Relaxed surfaces of CaCrTeO6 (P-31c)

Miller indices refer to the conventional cell with roughly a = 5.2 Å, c = 10.2 Å. A slab's termination, or an adsorbate's site, needn't be the most stable one. Unless it was free, the lattice is the bulk crystal's, which may come from another functional.

A (10-12) slab (16 Ca, 16 Cr, 96 O and 16 Te atoms), relaxed in r2SCAN:
144
Lattice="10.2869 0 0 -0.199 13.314 0 0 0 27.166" pbc="T T F"
O 2.752 2.415 7.363
O 7.896 2.415 7.363
O 0.485 9.336 7.537
O 5.629 9.336 7.537
O 3.92 0.052 7.554
O 9.063 0.052 7.554
O 1.421 6.684 7.552
O 6.564 6.684 7.552
O 1.294 12.779 8.134
O 6.437 12.779 8.133
Cr 2.53 1.07 8.164
Cr 7.673 1.07 8.163
O 4.086 6.077 8.221
O 9.23 6.077 8.221
Te -0.048 7.734 8.237
Te 5.096 7.734 8.237
Ca 2.252 10.515 8.661
Ca 7.396 10.515 8.661
O 0.787 1.72 8.831
O 5.93 1.72 8.831
Ca 5.063 3.929 8.8
Ca 10.207 3.929 8.8
O 3.364 8.39 8.8
O 8.508 8.39 8.8
Te 5.053 0.028 9.112
Te 10.196 0.028 9.112
Cr 2.47 6.719 9.088
Cr 7.613 6.719 9.088
O 1.846 4.888 9.545
O 6.989 4.888 9.545
O 4.226 11.582 9.504
O 9.369 11.582 9.504
O 3.412 1.053 9.718
O 8.555 1.053 9.718
O 0.842 7.617 9.875
O 5.985 7.617 9.874
O 4.061 3.841 10.81
O 9.205 3.841 10.81
O 1.42 10.513 10.776
O 6.564 10.513 10.776
O 3.171 6.529 10.904
O 8.315 6.529 10.904
O 0.431 13.206 10.862
O 5.575 13.206 10.862
Te 2.488 4.809 11.363
Te 7.631 4.809 11.363
Cr 4.917 11.411 11.362
Cr 10.061 11.41 11.362
O 1.448 3.137 11.628
O 6.591 3.137 11.628
O 3.963 9.78 11.66
O 9.106 9.78 11.659
Ca 2.434 0.948 12.003
Ca 7.577 0.948 12.003
Ca 4.943 7.583 12.025
Ca 10.087 7.583 12.025
O 3.286 12.176 12.146
O 8.43 12.176 12.146
O 0.893 5.479 12.193
O 6.037 5.479 12.193
Te 2.367 10.537 12.449
Te 7.51 10.537 12.449
Cr -0.045 3.787 12.497
Cr 5.098 3.787 12.497
O 4.349 2.037 12.899
O 9.492 2.037 12.899
O 1.708 8.73 12.92
O 6.851 8.73 12.92
O 3.439 4.732 13.019
O 8.582 4.732 13.019
O 0.731 11.417 13.01
O 5.874 11.417 13.01
O 3.88 7.69 14.147
O 9.023 7.69 14.147
O 1.444 1.005 14.156
O 6.588 1.005 14.156
O 0.468 3.692 14.246
O 5.611 3.692 14.246
O 2.97 10.385 14.267
O 8.114 10.385 14.267
Te 4.952 1.885 14.717
Te 10.096 1.885 14.717
Cr 2.22 8.635 14.669
Cr 7.364 8.635 14.669
O 4.033 0.246 15.02
O 9.176 0.246 15.02
O 1.282 6.943 14.973
O 6.426 6.943 14.973
Ca 2.376 4.839 15.141
Ca 7.519 4.839 15.141
Ca 4.885 11.474 15.164
Ca 10.028 11.474 15.163
O 3.356 2.642 15.506
O 8.499 2.642 15.507
O 0.727 9.285 15.538
O 5.871 9.285 15.538
Cr 2.402 1.012 15.804
Cr 7.545 1.012 15.804
Te 4.831 7.613 15.803
Te 9.975 7.613 15.803
O 4.148 5.893 16.262
O 9.291 5.893 16.262
O 1.545 12.53 16.304
O 6.689 12.53 16.304
O 0.755 1.909 16.39
O 5.898 1.909 16.39
O 3.258 8.581 16.356
O 8.401 8.581 16.356
O 1.334 4.805 17.292
O 6.477 4.805 17.292
O 3.907 11.369 17.448
O 9.051 11.369 17.448
O 0.33 7.534 17.621
O 5.473 7.534 17.621
O 3.093 0.84 17.662
O 8.237 0.84 17.662
Cr 4.849 5.704 18.078
Cr 9.992 5.703 18.078
Te 2.266 12.394 18.054
Te 7.409 12.394 18.054
O 1.389 10.702 18.335
O 6.532 10.702 18.335
O 3.955 4.032 18.366
O 9.098 4.032 18.366
Ca 2.256 8.493 18.366
Ca 7.399 8.493 18.366
Ca 5.066 1.907 18.505
Ca 10.21 1.907 18.505
Te 2.223 4.688 18.929
Te 7.367 4.688 18.929
O 3.233 6.346 18.945
O 8.376 6.346 18.945
Cr 4.789 11.352 19.003
Cr 9.933 11.352 19.003
O 0.683 12.957 19.033
O 5.826 12.957 19.033
O 1.69 3.086 19.629
O 6.834 3.086 19.629
O 0.755 5.738 19.614
O 5.898 5.738 19.614
O 3.399 12.37 19.612
O 8.543 12.37 19.612
O 4.567 10.007 19.803
O 9.71 10.007 19.803

A (0001) slab (8 Ca, 8 Cr, 48 O and 8 Te atoms), relaxed in r2SCAN:
72
Lattice="5.0525 0 0 -0.1829 8.855 0 0 0 35.1809" pbc="T T F"
Ca -0.076 8.608 8.049
O 4.228 1.512 8.937
O 1.681 2.461 8.923
O 1.349 6.104 8.891
O 3.92 6.942 8.886
O 1.908 8.714 8.901
O 4.457 4.235 8.957
Cr -0.114 5.649 9.946
Cr 2.629 1.389 10.025
Te 0.114 2.787 10.03
Te 2.408 7.21 10.042
O 3.107 8.69 11.039
O 1.011 1.484 11.111
O 3.531 2.585 11.087
O 0.729 4.277 11.055
O 3.432 5.913 11.069
O 0.824 7.088 11.079
Ca -0.083 8.682 12.541
Ca 2.542 4.272 12.565
O 4.188 1.444 14.017
O 1.6 2.563 14.001
O 4.427 4.221 13.993
O 1.57 5.864 14.021
O 4.026 6.98 13.997
O 1.809 8.65 13.996
Te 2.607 1.252 15.07
Cr 0.12 2.766 15.068
Te -0.013 5.678 15.071
Cr 2.553 7.198 15.07
O 1.029 1.409 16.138
O 3.53 2.552 16.121
O 0.639 4.165 16.146
O 3.463 5.837 16.141
O 0.911 6.98 16.119
O 3.082 8.593 16.143
Ca 2.587 4.172 17.59
Ca -0.03 8.6 17.591
O 1.71 2.508 19.043
O 4.528 4.178 19.038
O 4.147 6.934 19.04
O 1.918 8.607 19.035
O 4.262 1.365 19.06
O 1.646 5.792 19.062
Cr 2.619 1.15 20.113
Te 0.133 2.665 20.111
Cr 0.004 5.574 20.11
Te 2.57 7.093 20.11
O 1.14 1.354 21.18
O 3.605 2.473 21.164
O 0.748 4.121 21.185
O 3.583 5.792 21.184
O 0.987 6.908 21.16
O 3.183 8.55 21.188
Ca 2.64 4.09 22.64
Ca 0.015 8.5 22.615
O 4.262 1.332 24.094
O 1.728 2.432 24.07
O 4.502 4.082 24.142
O 1.733 5.684 24.102
O 4.177 6.858 24.112
O 1.828 8.494 24.126
Te 0.149 5.562 25.138
Te 2.625 1.13 25.151
Cr 0.111 2.528 25.156
Cr 2.671 7.122 25.235
O 3.565 2.405 26.244
O 3.152 8.536 26.224
O 1.059 1.455 26.258
O 0.649 4.058 26.28
O 3.689 5.829 26.295
O 1.208 6.667 26.29
Ca 2.633 4.164 27.132

A (10-13) slab (8 Ca, 8 Cr, 48 O and 8 Te atoms, net moment 0.5 μB), relaxed in r2SCAN with the first 29 atoms held:
72
Lattice="5.0525 0 0 2.1503 16.8106 0 0 0 26.6515" pbc="T T F"
O 5.679 10.666 11.177
O 3.719 14.578 11.482
Te 4.904 4.823 11.785
O 4.248 6.678 11.833
O 0.862 3.134 11.86
Ca 4.971 0.905 11.998
O 6.179 15.487 12.136
O 2.793 11.943 12.164
Te 2.136 13.799 12.212
O 3.321 4.043 12.514
O 1.362 7.955 12.82
O 1.801 0.007 13.136
Cr 4.702 15.013 13.122
O 5.613 13.285 13.165
Ca 4.738 11.082 13.326
O 5.524 5.347 13.515
Cr 4.774 7.151 13.53
O 3.862 8.88 13.486
O 3.061 14.209 13.832
O 4.004 1.311 14.137
Te 2.287 8.366 14.439
O 3.297 6.677 14.515
O 1.63 10.221 14.488
Ca 2.354 4.448 14.653
O 1.411 2.22 14.791
O 5.227 15.487 14.819
Te 2.421 0.531 14.867
O 5.756 7.586 15.169
O 3.797 11.498 15.475
O 1.359 0.77 7.506
O 3.985 1.46 7.893
O 2.43 15.15 7.974
Cr 2.145 16.679 8.328
Ca 4.854 3.459 8.424
O 6.257 11.11 8.731
O 1.884 3.018 8.942
Te 2.459 1.156 9.041
O 5.463 16.254 9.143
O 5.345 8.473 9.295
O 3.798 11.885 9.348
Ca 4.658 14.052 9.494
Te 4.824 10.215 9.592
O 0.825 0.382 9.856
O 4.006 4.512 10.092
O 3.124 9.706 10.323
Cr 2.241 11.461 10.36
O 6.598 13.325 10.437
O 3.212 1.78 10.659
Ca 2.109 7.637 10.726
Cr 2.405 3.647 10.848
O 1.419 5.368 10.772
O 0.888 0.004 15.868
Cr 4.945 1.765 15.887
O 4.183 3.536 15.855
Ca 2.304 14.604 15.989
O 2.885 8.847 16.201
Cr 2.17 10.693 16.288
O 6.361 12.442 16.316
O 3.484 0.825 16.455
O 1.405 4.984 16.714
Te 4.656 11.943 17.05
Ca 4.791 8.002 17.2
O 3.972 5.854 17.289
O 5.69 10.26 17.271
O 4.123 13.664 17.355
O 0.452 2.33 17.517
Te 4.835 4.15 17.573
O 3.22 10.985 17.864
Cr 2.275 5.431 18.216
O 2.084 6.968 18.613
O 3.296 3.977 18.7
O 0.877 4.644 19.061

A (10-11) slab (8 Ca, 8 Cr, 48 O and 8 Te atoms, net moment 4 μB), relaxed in r2SCAN with the first 34 atoms held:
72
Lattice="5.0525 0 0 2.3331 11.0795 0 0 0 30.9807" pbc="T T F"
O 2.976 0.366 11.846
Te 4.803 7.215 12.128
O 3.22 6.181 12.395
O 3.902 3.005 12.51
Ca 2.201 10.133 12.453
Te 2.319 1.972 12.777
O 4.146 8.82 13.06
O 0.744 1.064 13.367
O 1.309 3.49 13.52
O 5.422 6.846 13.899
Cr 4.884 2.601 14.158
O 3.244 1.556 14.396
Ca 2.252 5.512 14.467
O 6.313 9.468 14.538
Cr 4.672 8.423 14.776
O 4.134 4.178 15.035
O 3.195 7.534 15.414
O 3.76 9.96 15.567
O 5.41 2.204 15.874
Te 2.185 9.052 16.157
O 5.654 8.019 16.424
Ca 2.303 0.891 16.481
O 1.284 4.843 16.539
Te 4.754 3.809 16.806
O 6.581 10.658 17.088
O 3.179 2.901 17.396
O 3.744 5.327 17.548
O 2.805 8.683 17.927
Cr 2.267 4.439 18.186
O 5.679 3.393 18.424
Ca 4.687 7.349 18.495
O 1.362 0.226 18.567
Cr 7.107 10.26 18.804
O 1.516 6.015 19.063
O 1.507 4.567 7.117
O 3.861 6.657 7.257
O 2.82 9.853 7.707
Te 2.49 5.75 8.011
Ca 4.648 8.469 8.511
O 1.422 1.313 8.587
Te 5.044 0.098 8.859
O 1.512 7.073 8.905
O 5.673 10.402 9.249
O 4.004 1.68 9.45
O 3.058 5.069 9.664
Cr 2.479 0.842 10.084
O 3.876 7.709 10.502
O 3.191 10.76 10.451
Ca 4.842 3.706 10.563
Cr 2.269 6.654 10.782
O 1.728 2.401 11.008
O 5.713 5.711 11.32
O 6.381 8.146 11.557
O 5.574 9.347 19.497
O 3.842 0.724 19.7
O 2.813 4.027 19.981
Te 4.593 10.861 20.173
Ca 4.783 2.708 20.367
O 3.038 9.803 20.484
O 3.714 6.776 20.645
Te 2.102 5.592 20.839
O 1.492 1.27 21.254
O 5.583 4.733 21.572
O 6.254 7.098 21.6
O 5.22 10.449 22.023
Cr 4.57 6.275 22.133
Ca 2.002 9.12 22.316
O 3.171 5.154 22.381
Cr 1.855 0.583 22.935
O 4.395 7.314 23.313
O 2.938 10.824 23.57
O 2.69 1.57 23.825
